Relaxed surfaces of P3GaIn3STeLi (P2)

Miller indices refer to the conventional cell with roughly a = 5.8 Å, b = 5.8 Å, c = 15.0 Å, beta = 101.1°. A slab's termination, or an adsorbate's site, needn't be the most stable one. Unless it was free, the lattice is the bulk crystal's, which may come from another functional.

A (001) slab (2 Ga, 6 In, 2 Li, 6 P, 2 S and 2 Te atoms), relaxed in r2SCAN+rVV10 with the first 10 atoms held:
20
Lattice="5.7967 0 0 0 5.7865 0 0 0 29.1254" pbc="T T F"
P 2.815 2.951 11.834
P 0.099 5.728 11.792
In 4.37 1.446 13.181
Ga 1.445 4.344 13.19
P 0.007 3.036 14.563
P 2.905 5.652 14.563
In 1.44 1.446 15.944
Ga 4.365 4.344 15.935
P 2.995 2.951 17.292
P 5.711 5.728 17.334
Li 1.612 4.568 7.872
Te 5.633 2.746 8.448
S 3.075 0.147 8.891
In 1.49 1.44 10.289
In 4.323 4.354 10.34
In 4.317 1.438 18.84
In 1.489 4.348 18.784
S 2.987 5.681 20.243
Te 5.671 3.057 20.681
Li 1.506 1.154 21.343

A (001) slab (4 Ga, 12 In, 4 Li, 12 P, 4 S and 4 Te atoms), relaxed in r2SCAN+rVV10:
40
Lattice="5.7967 0 0 0 11.573 0 0 0 29.1254" pbc="T T F"
Li 1.681 4.635 7.789
Li 5.135 0.138 7.996
Te 5.712 8.801 8.409
Te 5.711 2.82 8.471
S 3.095 6.008 8.87
S 2.942 11.56 8.87
In 1.47 7.357 10.199
In 1.568 1.422 10.314
In 4.305 4.444 10.356
In 4.273 10.103 10.394
P 2.826 3.004 11.821
P 0.133 5.802 11.758
P 0.09 11.542 11.797
P 2.769 8.749 11.872
In 4.377 1.489 13.18
Ga 1.456 4.406 13.174
In 4.371 7.264 13.175
Ga 1.436 10.181 13.209
P 0.023 3.086 14.549
P 2.907 5.699 14.561
P 5.787 8.873 14.577
P 2.903 11.485 14.564
Ga 4.373 4.394 15.916
In 1.433 7.275 15.945
In 1.439 1.478 15.95
Ga 4.354 10.192 15.951
P 3.041 2.963 17.254
P 5.72 5.756 17.328
P 2.984 8.79 17.304
P 5.677 0.016 17.367
In 1.537 4.316 18.732
In 4.241 7.209 18.812
In 1.504 10.231 18.77
In 4.34 1.571 18.926
S 2.715 0.221 20.255
S 2.868 5.773 20.255
Te 0.098 3.014 20.716
Te 0.099 8.607 20.655
Li 0.675 5.925 21.129
Li 4.128 10.422 21.337

A (001) slab (2 Ga, 6 In, 2 Li, 6 P, 2 S and 2 Te atoms), relaxed in r2SCAN+rVV10 with the first 8 atoms held:
20
Lattice="5.7967 0 0 0 5.7865 0 0 0 27.7743" pbc="T T F"
P 2.815 2.951 11.834
P 0.099 5.728 11.792
In 4.37 1.446 13.181
Ga 1.445 4.344 13.19
P 0.007 3.036 14.563
P 2.905 5.652 14.563
In 1.44 1.446 15.944
Ga 4.365 4.344 15.935
Li 4.215 1.098 7.305
Li 1.626 4.695 7.431
Te 5.779 2.896 8.38
S 2.965 0.035 8.871
In 1.476 1.452 10.334
In 4.336 4.338 10.393
P 3.006 2.952 17.26
P 5.706 5.723 17.276
In 1.504 4.374 18.803
In 4.308 1.408 18.86
S 2.773 0.107 20.227
Te 0.128 2.797 20.591

A (001) slab (2 Ga, 6 In, 2 Li, 6 P, 2 S and 2 Te atoms), relaxed in r2SCAN+rVV10 with the first 8 atoms held:
20
Lattice="5.7967 0 0 0 5.7865 0 0 0 27.7743" pbc="T T F"
P 2.815 2.951 11.834
P 0.099 5.728 11.792
In 4.37 1.446 13.181
Ga 1.445 4.344 13.19
P 0.007 3.036 14.563
P 2.905 5.652 14.563
In 1.44 1.446 15.944
Ga 4.365 4.344 15.935
Li 5.111 0.441 7.982
Li 2.444 3.676 7.998
Te 5.518 3.176 8.112
S 2.962 0.025 8.797
In 1.424 1.496 10.25
In 4.297 4.388 10.432
P 3.004 2.955 17.264
P 5.702 5.724 17.28
In 1.502 4.377 18.803
In 4.305 1.41 18.858
S 2.76 0.119 20.231
Te 0.147 2.777 20.594
